Relaxed structures: Fm-3m Pb(100) on P-6m2 WN(0001)

3 cells of Pb(100) on 5 of WN(0001), with [001] along [1-100]; the film is strained by −0.7% and −4.5% in the plane and +4.7% along its normal. The learned potential PET-MAD placed the film on the substrate, for up to three pairs of terminations. DFT then relaxed up to 6 Å on each side of the interface, with the rest of the substrate held and the rest of the film rigid, and the same atoms of each slab alone.

The interface (N20Pb15W20), relaxed in r2SCAN+rVV10:
55
Lattice="0 4.9275 0 -7.1122 -2.4637 0 0 0 36" pbc="T T F"
N -7.106 -0.816 6.516
N -4.261 -0.817 6.516
N -5.683 1.647 6.516
N -2.838 1.647 6.516
N -1.416 4.111 6.516
W -7.107 -2.46 7.645
W -5.684 0.004 7.645
W -2.84 0.004 7.645
W -4.262 2.468 7.645
W -1.417 2.468 7.645
N -7.11 -0.819 9.183
N -4.265 -0.819 9.183
N -5.687 1.645 9.183
N -2.842 1.645 9.183
N -1.42 4.109 9.183
W -7.111 -2.462 10.554
W -5.688 0.002 10.554
W -2.843 0.002 10.554
W -4.266 2.466 10.554
W -1.421 2.466 10.554
N -4.276 -0.826 12.006
N -5.699 1.647 12.004
N -2.849 1.638 12.007
N -0.005 1.646 11.997
N -1.428 4.107 11.998
W -5.7 0.009 13.431
W -2.852 -0.002 13.435
W -0.011 0.002 13.436
W -4.279 2.463 13.434
W -1.429 2.471 13.431
N -4.292 -0.831 14.827
N -2.848 1.632 14.825
N -5.715 1.655 14.844
N -0.014 1.658 14.83
N -1.428 4.118 14.844
W -5.711 0.012 16.281
W -2.876 0.001 16.284
W -0.014 0.004 16.297
W -4.263 2.466 16.281
W -1.427 2.473 16.281
Pb -4.729 -1.139 18.79
Pb -2.388 1.317 18.796
Pb -0.015 3.541 18.804
Pb -4.75 1.434 21.688
Pb -0.018 1.419 21.674
Pb -2.388 3.898 21.655
Pb -4.764 -1.088 24.173
Pb -2.393 1.376 24.173
Pb -0.023 3.84 24.173
Pb -4.765 1.376 26.863
Pb -0.023 1.376 26.863
Pb -2.394 3.839 26.863
Pb -4.763 -1.091 29.349
Pb -2.393 1.373 29.349
Pb -0.022 3.837 29.349

The strained slab of Fm-3m Pb(100) alone (Pb15), relaxed in r2SCAN+rVV10:
15
Lattice="0 4.9275 0 -7.1122 -2.4637 0 0 0 24" pbc="T T F"
Pb -4.76 -1.049 6.896
Pb -2.388 1.415 6.896
Pb -0.019 3.877 6.895
Pb -4.772 1.437 9.369
Pb -0.032 1.436 9.368
Pb -2.402 3.901 9.37
Pb -4.763 -1.048 11.988
Pb -2.393 1.415 11.988
Pb -0.022 3.879 11.988
Pb -4.764 1.415 14.679
Pb -0.022 1.415 14.679
Pb -2.393 3.879 14.679
Pb -4.762 -1.052 17.164
Pb -2.392 1.412 17.164
Pb -0.021 3.876 17.164

The interface (N20Pb15W20), relaxed in r2SCAN+rVV10:
55
Lattice="0 4.9275 0 -7.1122 -2.4637 0 0 0 35.84" pbc="T T F"
W -7.106 -2.457 6.715
W -5.683 0.006 6.715
W -2.838 0.006 6.715
W -4.261 2.47 6.715
W -1.416 2.47 6.715
N -7.104 -0.817 8.142
N -4.26 -0.817 8.142
N -5.682 1.647 8.142
N -2.837 1.647 8.142
N -1.415 4.111 8.142
W -7.103 -2.459 9.518
W -5.681 0.005 9.518
W -2.836 0.005 9.518
W -4.258 2.469 9.518
W -1.414 2.468 9.518
N -7.109 -0.82 10.966
N -4.264 -0.82 10.966
N -5.686 1.644 10.966
N -2.841 1.644 10.966
N -1.419 4.108 10.966
W -5.691 -0.002 12.388
W -2.839 -0.002 12.387
W -4.265 2.461 12.388
W -1.419 2.46 12.393
W 0.001 4.924 12.393
N -4.266 -0.817 13.811
N -5.685 1.645 13.818
N -2.846 1.645 13.818
N -0.002 1.632 13.824
N -1.416 4.097 13.825
W -5.684 -0.001 15.244
W -2.845 -0.002 15.244
W -7.104 2.452 15.269
W -4.265 2.476 15.253
W -1.426 2.453 15.265
N -7.107 -0.828 16.463
N -4.266 -0.793 16.47
N -5.67 1.635 16.475
N -2.86 1.637 16.473
N -1.426 4.098 16.466
Pb -4.263 1.001 18.403
Pb -6.837 -1.167 18.766
Pb -1.761 3.724 18.763
Pb -4.255 3.442 21.397
Pb -6.556 1.009 21.525
Pb -1.927 1.02 21.53
Pb -6.636 -1.36 24.019
Pb -4.265 1.104 24.019
Pb -1.894 3.567 24.019
Pb -4.265 -1.36 26.71
Pb -6.636 1.104 26.71
Pb -1.894 1.104 26.71
Pb -6.635 -1.363 29.196
Pb -4.264 1.101 29.196
Pb -1.893 3.564 29.196
